Relaxed point defects in Ti3Zr2Al19Sc4 (P4/mmm)

Each is one defect in a periodic cell, named by the atoms that it adds and removes. Nearby atoms may have rearranged, and its site needn't be the most stable one. Unless it was free, the lattice is the bulk crystal's, which may come from another functional.

One interstitial H atom (Al38HSc8Ti6Zr4, net moment 2.5 μB), relaxed in r2SCAN with the lattice free:
57
Lattice="-4.0571 -4.0571 0 -8.1141 0 0 20.2854 0 -29.0402" pbc="T T T"
Al 10.144 -2.027 -26.995
Al 14.201 -2.027 -26.995
Zr 8.115 -4.056 -26.672
Zr 12.172 -4.056 -26.674
Al 6.088 -4.056 -24.692
Al 10.143 -4.056 -24.692
Al 8.115 -2.029 -24.692
Al 12.172 -2.026 -24.692
Sc 4.058 -4.056 -22.639
Sc 8.115 -4.056 -22.639
Al 6.087 -2.027 -22.629
Al 10.144 -2.027 -22.629
Al 6.087 -4.056 -20.583
Al 10.144 -4.056 -20.583
Al 8.115 -2.028 -20.583
Al 12.172 -2.027 -20.583
Sc 4.058 -4.056 -18.524
Sc 8.115 -4.056 -18.524
Al 6.087 -2.027 -18.525
Al 10.144 -2.027 -18.525
Al 2.029 -4.056 -16.479
Al 6.087 -4.056 -16.479
Al 4.058 -2.027 -16.479
Al 8.115 -2.028 -16.479
Ti 0.001 -4.056 -14.523
Ti 4.058 -4.056 -14.524
Al 2.03 -2.027 -14.523
Al 6.087 -2.027 -14.523
Al -2.028 -4.056 -12.567
Al 2.03 -4.056 -12.567
Al 0.001 -2.027 -12.567
Al 4.058 -2.028 -12.567
Sc -4.056 -4.056 -10.523
Sc 0.001 -4.056 -10.523
Al -2.027 -2.027 -10.521
Al 2.03 -2.027 -10.521
Al -6.084 -4.056 -8.463
Al -2.028 -4.056 -8.463
Al -4.056 -2.028 -8.463
Al 0.001 -2.027 -8.463
Sc -4.056 -4.056 -6.408
Sc 0.001 -4.056 -6.408
Al -2.027 -2.027 -6.418
Al 2.03 -2.027 -6.418
Al -6.083 -4.056 -4.355
Al -2.029 -4.056 -4.355
Al -4.056 -2.029 -4.355
Al 0.001 -2.026 -4.355
Zr -8.113 -4.056 -2.372
Zr -4.056 -4.056 -2.375
Al -6.084 -2.027 -2.052
Al -2.027 -2.027 -2.052
Ti -10.115 -4.056 -0.003
Ti -6.111 -4.056 -0.003
H -4.056 -4.056 -0.003
Ti -8.113 -2.054 -0.003
Ti -4.056 -2.001 -0.003
